Relaxed structures: Pm-3m ScAl3(110) on P31c Ge3N4(10-10)

2 cells of ScAl3(110) on 1 of Ge3N4(10-10), with [1-10] along [0001]; the film is strained by +2.9% and +0.6% in the plane and −0.5% along its normal. The learned potential PET-MAD placed the film on the substrate, for up to three pairs of terminations. DFT then relaxed up to 6 Å on each side of the interface, with the rest of the substrate held and the rest of the film rigid, and the same atoms of each slab alone.

The interface (24 Al, 36 Ge, 48 N and 8 Sc atoms), relaxed in r2SCAN+rVV10:
116
Lattice="5.9356 0 0 0 8.2073 0 0 0 44.8" pbc="T T F"
Ge 5.858 0.799 6.749
N 1.714 1.063 6.895
N 2.252 4.078 7.104
N 0.108 7.285 7.331
N 4.511 1.734 7.379
Ge 2.747 2.467 7.444
N 3.145 6.63 7.721
Ge 1.814 7.738 7.991
Ge 2.812 4.948 8.567
Ge 4.748 6.827 8.553
Ge 4.685 1.698 9.292
N 4.598 5.161 9.279
N 3.068 2.528 9.394
N 1.698 0.004 9.765
N 0.208 2.604 9.801
N 4.726 8.18 9.8
N 1.564 5.278 9.943
Ge 1.727 1.727 10.346
Ge 5.91 4.372 10.28
Ge 1.751 6.816 10.928
Ge 4.731 7.851 11.572
N 0.26 6.886 11.99
N 3.227 6.915 12.006
N 5.563 4.104 12.104
N 1.616 1.777 12.176
N 4.583 1.226 12.494
Ge 5.935 2.436 12.784
Ge 5.935 5.526 13.208
Ge 2.967 1.423 13.369
Ge 2.967 6.54 13.793
N 1.616 5.329 14.083
N 4.583 5.88 14.401
N 2.595 0 14.473
N 0.26 2.811 14.57
N 3.227 2.782 14.587
Ge 1.762 3.767 15.041
Ge 4.73 2.712 15.65
Ge 4.73 5.831 16.233
Ge 2.967 0.245 16.257
N 4.583 1.101 16.524
N 1.767 4.104 16.842
N 4.735 4.104 16.842
N 3.227 6.717 16.825
N 0.26 6.717 16.859
N 1.616 1.101 17.16
Ge 5.935 0.245 17.427
Ge 1.762 5.831 17.451
Ge 1.762 2.712 18.034
Ge 4.73 3.767 18.643
N 0.26 2.782 19.097
N 3.227 2.811 19.114
N 5.563 0 19.211
N 1.616 5.88 19.283
N 4.583 5.329 19.602
Ge 5.935 6.54 19.891
Ge 5.935 1.423 20.316
Ge 2.967 5.526 20.476
Ge 2.967 2.436 20.901
N 1.616 1.226 21.191
N 4.583 1.777 21.509
N 2.595 4.104 21.581
N 0.26 6.915 21.678
N 3.227 6.886 21.695
Ge 1.763 7.872 22.145
Ge 4.729 6.795 22.719
Ge 4.747 1.761 23.353
Ge 2.925 4.332 23.377
N 4.556 5.206 23.63
N 4.808 0.003 23.864
N 1.82 8.187 23.941
N 3.215 2.609 23.979
N 0.248 2.623 24.122
N 1.595 5.183 24.357
Ge 1.77 1.671 24.649
Ge 5.861 4.374 24.653
Ge 1.869 6.818 25.165
Ge 4.966 7.788 25.604
N 3.401 6.957 26.234
N 5.157 4.42 26.386
N 0.495 6.995 26.364
N 1.86 1.421 26.482
N 4.729 1.055 26.693
Ge 4.638 2.842 27.309
Ge 2.237 3.164 27.319
Al 3.16 0.301 27.433
Al 3.727 5.495 27.396
Sc 0.614 5.266 27.818
Sc 0.458 0.682 27.945
Al 5.053 6.934 29.59
Al 2.062 7.016 29.553
Al 1.935 2.839 29.746
Al 5.176 2.865 29.736
Al 0.567 0.795 30.948
Al 0.589 4.927 30.908
Sc 3.546 4.909 30.925
Sc 3.552 0.801 30.964
Al 2.07 2.865 32.437
Al 5.028 2.865 32.44
Al 2.06 6.965 32.381
Al 5.036 6.953 32.389
Al 3.545 0.814 33.839
Al 3.545 4.918 33.839
Sc 0.575 0.812 33.85
Sc 0.575 4.916 33.85
Al 2.05 2.865 35.291
Al 5.038 2.865 35.289
Al 2.05 6.968 35.291
Al 5.038 6.968 35.289
Sc 3.543 0.813 36.694
Sc 3.543 4.917 36.694
Al 0.576 0.815 36.899
Al 0.576 4.918 36.899
Al 1.972 2.868 38.069
Al 5.118 2.867 38.067
Al 1.972 6.971 38.069
Al 5.118 6.971 38.067

The strained slab of Pm-3m ScAl3(110) alone (24 Al and 8 Sc atoms), relaxed in r2SCAN+rVV10:
32
Lattice="5.9356 0 0 0 8.2073 0 0 0 23.04" pbc="T T F"
Sc 0.618 0.761 6.532
Al 3.586 0.762 6.533
Sc 0.618 4.865 6.532
Al 3.586 4.865 6.533
Al 2.109 2.813 7.909
Al 5.062 2.813 7.909
Al 2.109 6.917 7.909
Al 5.062 6.916 7.909
Al 0.619 0.761 9.399
Sc 3.586 0.761 9.438
Al 0.619 4.865 9.399
Sc 3.586 4.864 9.438
Al 2.086 2.812 10.808
Al 5.087 2.812 10.807
Al 2.086 6.916 10.808
Al 5.087 6.916 10.807
Sc 0.618 0.76 12.291
Al 3.588 0.761 12.28
Sc 0.618 4.863 12.291
Al 3.588 4.865 12.28
Al 2.093 2.812 13.731
Al 5.08 2.812 13.73
Al 2.093 6.916 13.731
Al 5.08 6.916 13.73
Sc 3.585 0.761 15.134
Sc 3.585 4.864 15.134
Al 0.618 0.762 15.34
Al 0.618 4.865 15.34
Al 2.014 2.815 16.51
Al 5.16 2.814 16.507
Al 2.014 6.919 16.51
Al 5.16 6.918 16.507

The interface (24 Al, 36 Ge, 48 N and 8 Sc atoms), relaxed in r2SCAN+rVV10:
116
Lattice="5.9356 0 0 0 8.2073 0 0 0 44.8" pbc="T T F"
Ge 5.858 0.799 6.672
N 1.714 1.063 6.818
N 2.252 4.078 7.027
N 4.511 1.734 7.302
N 0.108 7.285 7.254
Ge 2.747 2.467 7.366
N 3.145 6.63 7.644
Ge 1.814 7.738 7.913
Ge 2.812 4.948 8.49
Ge 4.748 6.827 8.476
Ge 4.685 1.698 9.215
N 4.598 5.161 9.202
N 3.068 2.528 9.316
N 1.698 0.004 9.688
N 0.208 2.604 9.723
N 4.726 8.18 9.723
N 1.564 5.278 9.866
Ge 5.91 4.372 10.202
Ge 1.727 1.727 10.269
Ge 1.751 6.816 10.851
Ge 4.731 7.851 11.495
N 0.26 6.886 11.912
N 3.227 6.915 11.929
N 5.563 4.104 12.026
N 1.616 1.777 12.098
N 4.583 1.226 12.416
Ge 5.935 2.436 12.706
Ge 5.935 5.526 13.131
Ge 2.967 1.423 13.291
Ge 2.967 6.54 13.716
N 1.616 5.329 14.005
N 4.583 5.88 14.324
N 2.595 0 14.396
N 0.26 2.811 14.493
N 3.227 2.782 14.51
Ge 1.762 3.767 14.964
Ge 4.73 2.712 15.573
Ge 2.967 0.245 16.18
Ge 4.73 5.831 16.156
N 4.583 1.101 16.447
N 3.227 6.717 16.748
N 1.767 4.104 16.765
N 4.735 4.104 16.765
N 0.26 6.717 16.782
N 1.616 1.101 17.083
Ge 5.935 0.245 17.35
Ge 1.762 5.831 17.374
Ge 1.762 2.712 17.957
Ge 4.73 3.767 18.566
N 0.26 2.782 19.02
N 3.227 2.811 19.037
N 5.563 0 19.134
N 1.616 5.88 19.206
N 4.583 5.329 19.524
Ge 5.935 6.54 19.814
Ge 5.935 1.423 20.238
Ge 2.967 5.526 20.399
Ge 2.967 2.436 20.823
N 1.616 1.226 21.113
N 4.583 1.777 21.431
N 2.595 4.104 21.503
N 0.26 6.915 21.601
N 3.227 6.886 21.617
Ge 1.766 7.87 22.07
Ge 4.732 6.838 22.668
Ge 4.734 1.746 23.256
Ge 2.971 4.368 23.279
N 4.582 5.239 23.559
N 0.296 2.667 23.727
N 1.835 0.007 23.875
N 4.802 0.009 23.874
N 3.244 2.641 23.872
N 1.646 5.229 24.265
Ge 1.734 1.757 24.428
Ge 0.013 4.348 24.402
Ge 1.88 6.869 25.13
Ge 4.803 7.875 25.678
N 1.552 1.792 26.229
N 5.477 4.154 26.184
N 3.405 6.739 26.235
N 0.447 7.031 26.323
N 4.528 1.254 26.583
Al 3.766 4.86 27.049
Ge 0.022 2.417 27.121
Ge 3.034 2.36 27.238
Al 0.397 5.333 27.322
Al 3.33 7.351 28.171
Al 0.635 7.687 28.242
Sc 4.889 1.45 29.428
Al 1.959 1.417 29.5
Al 1.976 5.448 29.465
Sc 4.941 5.605 29.736
Al 0.478 3.484 30.96
Al 3.49 3.495 30.971
Al 0.46 7.633 31.045
Al 3.429 7.637 30.992
Sc 1.979 1.464 32.407
Al 4.939 1.468 32.411
Sc 1.972 5.545 32.399
Al 4.935 5.547 32.483
Al 0.498 3.507 33.898
Al 3.45 3.508 33.899
Al 0.498 7.61 33.898
Al 3.45 7.611 33.899
Al 1.974 1.459 35.337
Sc 4.939 1.456 35.271
Al 1.974 5.562 35.337
Sc 4.939 5.56 35.271
Al 0.47 3.51 36.822
Al 3.479 3.509 36.824
Al 0.47 7.614 36.822
Al 3.479 7.613 36.824
Sc 1.972 1.458 38.203
Al 4.944 1.459 38.185
Sc 1.972 5.562 38.203
Al 4.944 5.562 38.185

The strained slab of Pm-3m ScAl3(110) alone (24 Al and 8 Sc atoms), relaxed in r2SCAN+rVV10:
32
Lattice="5.9356 0 0 0 8.2073 0 0 0 23.04" pbc="T T F"
Al 0.565 3.49 6.523
Al 3.368 3.49 6.524
Al 0.565 7.593 6.523
Al 3.368 7.593 6.523
Al 1.967 1.438 7.703
Al 1.966 5.541 7.703
Sc 4.934 1.437 7.878
Sc 4.934 5.541 7.878
Al 0.497 3.489 9.293
Al 3.437 3.489 9.293
Al 0.497 7.593 9.293
Al 3.437 7.593 9.293
Sc 1.967 1.437 10.745
Al 4.935 1.437 10.725
Sc 1.967 5.541 10.745
Al 4.935 5.54 10.725
Al 0.491 3.488 12.205
Al 3.443 3.489 12.206
Al 0.491 7.591 12.205
Al 3.443 7.592 12.206
Al 1.968 1.44 13.645
Sc 4.933 1.437 13.578
Al 1.968 5.543 13.645
Sc 4.933 5.541 13.578
Al 0.464 3.491 15.129
Al 3.472 3.49 15.131
Al 0.464 7.595 15.129
Al 3.472 7.594 15.131
Sc 1.965 1.439 16.509
Al 4.937 1.44 16.492
Sc 1.965 5.543 16.509
Al 4.937 5.543 16.492
